Relaxed surfaces of FeCoB (Fmmm)

Miller indices refer to the conventional cell with roughly a = 4.2 Å, b = 7.1 Å, c = 7.2 Å. A slab's termination, or an adsorbate's site, needn't be the most stable one. Unless it was free, the lattice is the bulk crystal's, which may come from another functional.

A (100) slab (20 B, 20 Co and 20 Fe atoms, net moment 66 μB), relaxed in RPBE:
60
Lattice="7.1093 0 0 0 7.2484 0 0 0 24.7083" pbc="T T F"
B 1.777 1.812 7.401
B 1.777 5.436 7.401
Fe 1.249 0 8.065
Fe 5.903 0 8.111
Fe 2.306 3.624 8.065
Fe 4.76 3.624 8.111
Co 3.534 1.232 8.163
Co 0.02 2.392 8.163
Co 0.02 4.857 8.163
Co 3.534 6.016 8.163
B 5.332 1.812 9.14
B 5.332 5.436 9.14
B 1.777 1.812 9.248
B 1.777 5.436 9.248
Fe 2.371 0 10.24
Fe 4.745 0 10.215
Co 7.095 1.199 10.249
Co 3.569 2.425 10.249
Fe 1.184 3.624 10.24
Fe 5.919 3.624 10.215
Co 3.569 4.823 10.249
Co 7.095 6.049 10.249
B 1.777 1.812 11.278
B 5.332 1.812 11.292
B 1.777 5.436 11.278
B 5.332 5.436 11.292
Fe 1.175 0 12.354
Fe 5.913 0 12.354
Co 3.55 1.21 12.354
Co 0.004 2.414 12.354
Fe 2.379 3.624 12.354
Fe 4.751 3.624 12.354
Co 0.004 4.834 12.354
Co 3.55 6.038 12.354
B 1.777 1.812 13.431
B 5.332 1.812 13.416
B 1.777 5.436 13.431
B 5.332 5.436 13.416
Fe 2.371 0 14.468
Fe 4.745 0 14.493
Co 7.095 1.199 14.46
Co 3.569 2.425 14.46
Fe 1.184 3.624 14.468
Fe 5.919 3.624 14.493
Co 3.569 4.823 14.46
Co 7.095 6.049 14.46
B 1.777 1.812 15.46
B 1.777 5.436 15.46
B 5.332 1.812 15.568
B 5.332 5.436 15.568
Co 3.534 1.232 16.545
Co 0.02 2.392 16.545
Co 0.02 4.857 16.545
Co 3.534 6.016 16.545
Fe 1.249 0 16.643
Fe 5.903 0 16.597
Fe 2.306 3.624 16.643
Fe 4.76 3.624 16.597
B 1.777 1.812 17.308
B 1.777 5.436 17.308

A (100) slab with H added as an adsorbate (20 B, 20 Co, 20 Fe and 1 H atoms, net moment 65.7 μB), relaxed in RPBE with the first 34 atoms held:
61
Lattice="7.1093 0 0 0 7.2484 0 0 0 24.7083" pbc="T T F"
B 1.777 1.812 6.151
B 1.777 5.436 6.151
Fe 1.249 0 6.815
Fe 2.306 3.624 6.815
Fe 5.903 0 6.861
Co 3.534 1.232 6.913
Co 0.02 2.392 6.913
Fe 4.76 3.624 6.861
Co 0.02 4.857 6.913
Co 3.534 6.016 6.913
B 5.332 1.812 7.89
B 5.332 5.436 7.89
B 1.777 1.812 7.998
B 1.777 5.436 7.998
Fe 2.371 0 8.99
Fe 4.745 0 8.965
Co 7.095 1.199 8.999
Co 3.569 2.425 8.999
Fe 1.184 3.624 8.99
Fe 5.919 3.624 8.965
Co 3.569 4.823 8.999
Co 7.095 6.049 8.999
B 1.777 1.812 10.028
B 5.332 1.812 10.042
B 1.777 5.436 10.028
B 5.332 5.436 10.042
Fe 1.175 0 11.104
Fe 5.913 0 11.104
Co 3.55 1.21 11.104
Co 0.004 2.414 11.104
Fe 2.379 3.624 11.104
Fe 4.751 3.624 11.104
Co 0.004 4.834 11.104
Co 3.55 6.038 11.104
B 1.779 1.813 12.183
B 5.334 1.811 12.167
B 1.779 5.435 12.183
B 5.334 5.438 12.167
Fe 2.376 0 13.21
Fe 4.749 0 13.238
Co 7.097 1.206 13.222
Co 3.574 2.429 13.211
Fe 1.189 3.624 13.213
Fe 5.931 3.624 13.224
Co 3.574 4.82 13.211
Co 7.097 6.042 13.222
B 1.776 1.814 14.203
B 1.776 5.435 14.203
B 5.334 1.813 14.309
B 5.334 5.436 14.309
Fe 5.901 0 15.342
Co 3.534 1.229 15.285
Co 0.017 2.389 15.337
Fe 4.77 3.624 15.344
Co 0.017 4.86 15.337
Co 3.534 6.02 15.285
Fe 1.246 0 15.369
Fe 2.305 3.624 15.389
B 1.789 1.793 16.05
B 1.789 5.455 16.05
H 6.353 3.624 16.267

A (100) slab with H added as an adsorbate (20 B, 20 Co, 20 Fe and 1 H atoms, net moment 65.7 μB), relaxed in RPBE with the first 34 atoms held:
61
Lattice="7.1093 0 0 0 7.2484 0 0 0 24.7083" pbc="T T F"
B 1.777 1.812 6.151
B 1.777 5.436 6.151
Fe 1.249 0 6.815
Fe 2.306 3.624 6.815
Fe 5.903 0 6.861
Co 3.534 1.232 6.913
Co 0.02 2.392 6.913
Fe 4.76 3.624 6.861
Co 0.02 4.857 6.913
Co 3.534 6.016 6.913
B 5.332 1.812 7.89
B 5.332 5.436 7.89
B 1.777 1.812 7.998
B 1.777 5.436 7.998
Fe 2.371 0 8.99
Fe 4.745 0 8.965
Co 7.095 1.199 8.999
Co 3.569 2.425 8.999
Fe 1.184 3.624 8.99
Fe 5.919 3.624 8.965
Co 3.569 4.823 8.999
Co 7.095 6.049 8.999
B 1.777 1.812 10.028
B 5.332 1.812 10.042
B 1.777 5.436 10.028
B 5.332 5.436 10.042
Fe 1.175 0 11.104
Fe 5.913 0 11.104
Co 3.55 1.21 11.104
Co 0.004 2.414 11.104
Fe 2.379 3.624 11.104
Fe 4.751 3.624 11.104
Co 0.004 4.834 11.104
Co 3.55 6.038 11.104
B 1.778 1.813 12.181
B 5.333 1.812 12.171
B 1.775 5.439 12.183
B 5.333 5.432 12.168
Fe 2.361 0.004 13.234
Co 7.1 1.203 13.207
Co 3.566 2.432 13.199
Fe 1.183 3.626 13.219
Co 3.563 4.822 13.207
Co 7.096 6.048 13.21
Fe 4.742 7.245 13.227
Fe 5.923 3.621 13.252
B 1.78 1.816 14.21
B 1.773 5.453 14.217
B 5.335 1.813 14.298
B 5.33 5.434 14.315
Co 3.552 1.218 15.271
Co 0.035 2.353 15.347
Fe 4.763 3.622 15.347
Co 0.029 4.842 15.288
Co 3.537 6.02 15.289
Fe 5.874 7.24 15.33
Fe 2.321 3.636 15.362
Fe 1.249 0.008 15.468
B 1.869 1.846 16.053
B 1.79 5.425 16.064
H 7.06 0.821 16.319

A (100) slab with H added as an adsorbate (20 B, 20 Co, 20 Fe and 1 H atoms, net moment 65.7 μB), relaxed in RPBE with the first 34 atoms held:
61
Lattice="7.1093 0 0 0 7.2484 0 0 0 24.7083" pbc="T T F"
B 1.777 1.812 6.151
B 1.777 5.436 6.151
Fe 1.249 0 6.815
Fe 2.306 3.624 6.815
Fe 5.903 0 6.861
Co 3.534 1.232 6.913
Co 0.02 2.392 6.913
Fe 4.76 3.624 6.861
Co 0.02 4.857 6.913
Co 3.534 6.016 6.913
B 5.332 1.812 7.89
B 5.332 5.436 7.89
B 1.777 1.812 7.998
B 1.777 5.436 7.998
Fe 2.371 0 8.99
Fe 4.745 0 8.965
Co 7.095 1.199 8.999
Co 3.569 2.425 8.999
Fe 1.184 3.624 8.99
Fe 5.919 3.624 8.965
Co 3.569 4.823 8.999
Co 7.095 6.049 8.999
B 1.777 1.812 10.028
B 5.332 1.812 10.042
B 1.777 5.436 10.028
B 5.332 5.436 10.042
Fe 1.175 0 11.104
Fe 5.913 0 11.104
Co 3.55 1.21 11.104
Co 0.004 2.414 11.104
Fe 2.379 3.624 11.104
Fe 4.751 3.624 11.104
Co 0.004 4.834 11.104
Co 3.55 6.038 11.104
B 1.778 1.814 12.181
B 5.332 1.811 12.165
B 1.778 5.435 12.181
B 5.332 5.437 12.165
Fe 2.371 0 13.215
Fe 4.743 0 13.246
Co 7.098 1.196 13.205
Co 3.569 2.425 13.209
Fe 1.195 3.624 13.233
Fe 5.922 3.624 13.232
Co 3.569 4.824 13.209
Co 7.098 6.052 13.205
B 1.78 1.821 14.212
B 1.78 5.428 14.212
B 5.33 1.813 14.321
B 5.33 5.435 14.321
Fe 5.902 0 15.342
Co 3.519 1.224 15.294
Co 0.02 2.405 15.281
Fe 4.793 3.624 15.347
Co 0.02 4.844 15.281
Co 3.519 6.025 15.294
Fe 1.231 0 15.362
Fe 2.317 3.624 15.484
B 1.736 1.785 16.06
B 1.736 5.464 16.06
H 3.583 3.624 16.539

A (100) slab with N added as an adsorbate (20 B, 20 Co, 20 Fe and 1 N atoms, net moment 66 μB), relaxed in RPBE with the first 34 atoms held:
61
Lattice="7.1093 0 0 0 7.2484 0 0 0 24.7083" pbc="T T F"
B 1.777 1.812 6.151
B 1.777 5.436 6.151
Fe 1.249 0 6.815
Fe 2.306 3.624 6.815
Fe 5.903 0 6.861
Co 3.534 1.232 6.913
Co 0.02 2.392 6.913
Fe 4.76 3.624 6.861
Co 0.02 4.857 6.913
Co 3.534 6.016 6.913
B 5.332 1.812 7.89
B 5.332 5.436 7.89
B 1.777 1.812 7.998
B 1.777 5.436 7.998
Fe 2.371 0 8.99
Fe 4.745 0 8.965
Co 7.095 1.199 8.999
Co 3.569 2.425 8.999
Fe 1.184 3.624 8.99
Fe 5.919 3.624 8.965
Co 3.569 4.823 8.999
Co 7.095 6.049 8.999
B 1.777 1.812 10.028
B 5.332 1.812 10.042
B 1.777 5.436 10.028
B 5.332 5.436 10.042
Fe 1.175 0 11.104
Fe 5.913 0 11.104
Co 3.55 1.21 11.104
Co 0.004 2.414 11.104
Fe 2.379 3.624 11.104
Fe 4.751 3.624 11.104
Co 0.004 4.834 11.104
Co 3.55 6.038 11.104
B 5.335 5.427 12.145
B 1.775 1.817 12.173
B 5.339 1.816 12.184
B 1.778 5.446 12.181
Fe 2.377 0.014 13.212
Co 7.105 1.196 13.206
Co 3.562 2.437 13.186
Fe 1.174 3.637 13.205
Co 3.58 4.83 13.215
Co 7.084 6.05 13.2
Fe 4.757 7.227 13.232
Fe 5.902 3.635 13.297
B 1.783 1.815 14.202
B 1.762 5.479 14.19
B 5.379 1.808 14.273
B 5.308 5.387 14.409
Co 3.627 1.191 15.24
Co 0.104 2.385 15.31
Co 0.008 4.868 15.299
Co 3.541 6.047 15.282
Fe 5.938 7.246 15.331
Fe 1.269 0.067 15.402
Fe 2.285 3.727 15.352
Fe 4.731 3.494 15.51
B 1.759 5.507 16.038
B 1.935 1.861 16.259
N 3.185 2.52 16.556

A (100) slab with N added as an adsorbate (20 B, 20 Co, 20 Fe and 1 N atoms, net moment 65.8 μB), relaxed in RPBE with the first 34 atoms held:
61
Lattice="7.1093 0 0 0 7.2484 0 0 0 24.7083" pbc="T T F"
B 1.777 1.812 6.151
B 1.777 5.436 6.151
Fe 1.249 0 6.815
Fe 2.306 3.624 6.815
Fe 5.903 0 6.861
Co 3.534 1.232 6.913
Co 0.02 2.392 6.913
Fe 4.76 3.624 6.861
Co 0.02 4.857 6.913
Co 3.534 6.016 6.913
B 5.332 1.812 7.89
B 5.332 5.436 7.89
B 1.777 1.812 7.998
B 1.777 5.436 7.998
Fe 2.371 0 8.99
Fe 4.745 0 8.965
Co 7.095 1.199 8.999
Co 3.569 2.425 8.999
Fe 1.184 3.624 8.99
Fe 5.919 3.624 8.965
Co 3.569 4.823 8.999
Co 7.095 6.049 8.999
B 1.777 1.812 10.028
B 5.332 1.812 10.042
B 1.777 5.436 10.028
B 5.332 5.436 10.042
Fe 1.175 0 11.104
Fe 5.913 0 11.104
Co 3.55 1.21 11.104
Co 0.004 2.414 11.104
Fe 2.379 3.624 11.104
Fe 4.751 3.624 11.104
Co 0.004 4.834 11.104
Co 3.55 6.038 11.104
B 1.777 1.812 12.187
B 5.332 1.812 12.167
B 1.777 5.436 12.186
B 5.332 5.436 12.175
Fe 2.368 0.001 13.222
Co 7.099 1.209 13.216
Co 3.564 2.415 13.216
Fe 1.187 3.623 13.222
Fe 5.925 3.635 13.24
Co 3.569 4.816 13.212
Co 7.095 6.056 13.212
Fe 4.739 7.237 13.24
B 1.777 1.812 14.216
B 5.332 1.812 14.231
B 1.777 5.436 14.195
B 5.332 5.436 14.28
Co 0.015 4.871 15.301
Co 3.539 6.002 15.301
Co 3.515 1.246 15.367
Co 0.04 2.378 15.367
Fe 2.295 3.642 15.388
Fe 4.79 3.671 15.4
Fe 1.26 7.231 15.388
Fe 5.874 7.201 15.4
N 5.332 1.812 15.807
B 1.777 1.812 16.072
B 1.777 5.436 16.065
